Relaxed surfaces of TaAgCu2Se4 (P-42m)

Miller indices refer to the conventional cell with roughly a = 5.7 Å, c = 6.1 Å. A slab's termination, or an adsorbate's site, needn't be the most stable one. Unless it was free, the lattice is the bulk crystal's, which may come from another functional.

A (001) slab with CO added as an adsorbate (4 Ag, 1 C, 8 Cu, 1 O, 16 Se and 4 Ta atoms), relaxed in r2SCAN with the first 17 atoms held:
34
Lattice="8.0694 0 0 0 8.0694 0 0 0 27.1686" pbc="T T F"
Ag 0 0 6.441
Se 0 2.073 7.939
Se 4.035 2.055 7.853
Se 0 5.996 7.939
Se 4.035 6.014 7.853
Ta 4.035 4.035 9.237
Ta 0 0 9.315
Cu 2.062 1.994 9.259
Cu 6.007 1.994 9.259
Cu 2.062 6.076 9.259
Cu 6.007 6.076 9.259
Se 2.042 0 10.646
Se 6.027 0 10.646
Se 1.991 4.035 10.612
Se 6.078 4.035 10.612
Ag 4.035 4.035 12.31
Ag 0 0 12.358
Se 4.034 1.988 14.012
Se 4.034 6.081 14.016
Se 0 2.041 14.064
Se -0.001 6.025 14.068
Ta 4.034 4.034 15.343
Ta -0.001 -0.001 15.441
Cu 2.046 1.962 15.407
Cu 6.022 1.962 15.406
Cu 2.046 6.105 15.41
Cu 6.022 6.105 15.411
Se 2.002 4.03 16.732
Se 6.066 4.03 16.732
Se 1.982 0 16.824
Se 6.086 0 16.824
Ag 4.034 3.926 18.316
C 4.036 3.77 20.336
O 4.039 3.653 21.46

A (001) slab (4 Ag, 8 Cu, 16 Se and 4 Ta atoms), relaxed in r2SCAN with the first 17 atoms held:
32
Lattice="8.0694 0 0 0 8.0694 0 0 0 27.1686" pbc="T T F"
Ag 0 0 6.441
Se 0 2.073 7.939
Se 4.035 2.055 7.853
Se 0 5.996 7.939
Se 4.035 6.014 7.853
Ta 4.035 4.035 9.237
Ta 0 0 9.315
Cu 2.062 1.994 9.259
Cu 6.007 1.994 9.259
Cu 2.062 6.076 9.259
Cu 6.007 6.076 9.259
Se 2.042 0 10.646
Se 6.027 0 10.646
Se 1.991 4.035 10.612
Se 6.078 4.035 10.612
Ag 4.035 4.035 12.31
Ag 0 0 12.358
Se 4.034 1.994 14.022
Se 4.034 6.081 14.017
Se 0 2.045 14.053
Se -0.001 6.029 14.053
Ta 4.034 4.04 15.349
Ta -0.001 0.002 15.43
Cu 2.04 1.978 15.405
Cu 6.028 1.978 15.404
Cu 2.04 6.102 15.406
Cu 6.028 6.102 15.406
Se 1.961 4.042 16.724
Se 6.108 4.042 16.724
Se 1.981 0.004 16.811
Se 6.087 0.004 16.811
Ag 4.034 4.092 18.219
